Relaxed point defects in NaAlW2O8 (P2/c)

Each is one defect in a periodic cell, named by the atoms that it adds and removes. Nearby atoms may have rearranged, and its site needn't be the most stable one. Unless it was free, the lattice is the bulk crystal's, which may come from another functional.

One Al vacancy (Al7Na8O64W16, net moment 1 μB), relaxed in r2SCAN+U:
95
Lattice="0.0357 5.6607 -9.7666 -0.0715 0 19.5333 9.7678 -5.6607 -0.0016" pbc="T T T"
O 6.107 2.07 -9.339
W 2.678 3.89 -8.604
O 1.675 3.232 -7.122
O 5.928 0.657 -6.919
Na 0.039 4.484 -6.089
O 8.347 0.629 -5.426
O 1.712 2.338 -4.675
O 5.892 -0.641 -4.465
O 6.089 2.091 -4.458
Al 4.906 0.897 -3.688
W 2.668 3.895 -3.74
W 7.138 -1.772 -3.585
O 8.291 -0.653 -2.952
O 3.702 2.069 -2.917
O 1.715 3.347 -2.242
O 6.027 -2.081 -2.036
O 5.892 0.706 -2.017
O 1.291 0.673 -1.927
W 2.573 1.685 -1.379
Na 9.745 -1.139 -1.219
Al 4.895 -0.879 -1.162
O 3.72 0.502 -0.72
O 8.294 0.684 -0.53
O 8.133 -2.407 -0.202
O 1.842 2.331 0.236
O 5.981 -0.779 0.316
O 1.44 -0.673 0.578
W 2.708 3.96 0.966
O 4.836 1.829 1.057
Na 0.038 1.114 1.164
W 7.12 -1.764 1.288
O 8.327 -0.663 1.863
O 3.766 -0.77 2.139
O 8.102 -3.354 2.238
O 2.204 3.065 2.545
O 6.05 -2.102 2.853
O 1.401 0.63 3.043
O 5.946 0.592 3.062
Al 4.88 -0.864 3.605
W 7.165 -3.906 3.719
Na 9.725 -1.103 3.672
W 2.467 1.726 3.828
O 8.375 0.694 4.315
O 3.73 -2.073 4.481
O 3.851 0.694 4.48
O 3.673 3.516 4.526
O 8.062 -2.342 4.648
O 1.478 2.296 5.18
O 5.864 -0.652 5.308
O 6.036 2.096 5.334
O 1.473 -0.63 5.426
W 7.097 -1.759 6.126
Al 4.875 0.909 6.126
W 2.637 3.905 6.11
Na 9.692 -4.684 6.159
O 8.293 -0.685 6.74
O 3.871 -0.63 6.9
O 3.646 2.086 6.887
O 8.092 -3.354 7.092
O 1.669 3.33 7.591
O 6.039 -2.081 7.726
O 5.868 0.688 7.732
O 1.404 0.626 7.904
W 7.149 -3.865 8.541
Al 4.931 -0.781 8.499
W 2.556 1.759 8.505
Na 9.708 -1.155 8.57
O 8.283 0.588 9.179
O 3.738 -1.975 9.253
O 3.837 0.661 9.371
O 7.902 -2.352 9.588
O 1.63 2.292 9.991
O 5.873 -0.61 10.178
O 5.898 -3.372 10.272
O 1.368 -0.655 10.352
Al 4.865 0.897 10.99
Na 9.694 -4.517 11.059
W 7.1 -1.679 11.15
O 8.34 -0.603 11.67
O 3.846 -0.678 11.785
O 3.667 2.042 11.792
O 7.961 -3.289 11.967
O 5.976 -2.025 12.661
O 1.424 0.55 12.799
W 2.531 1.755 13.339
W 7.092 -3.914 13.514
Al 4.797 -0.845 13.465
O 3.824 0.648 14.232
O 8.008 -2.305 14.452
O 1.397 -0.709 15.223
Na 9.685 -4.531 15.833
O 3.836 -0.659 16.646
O 8.013 -3.324 16.875
W 7.135 -3.877 18.409
O 3.647 -2.125 19.134
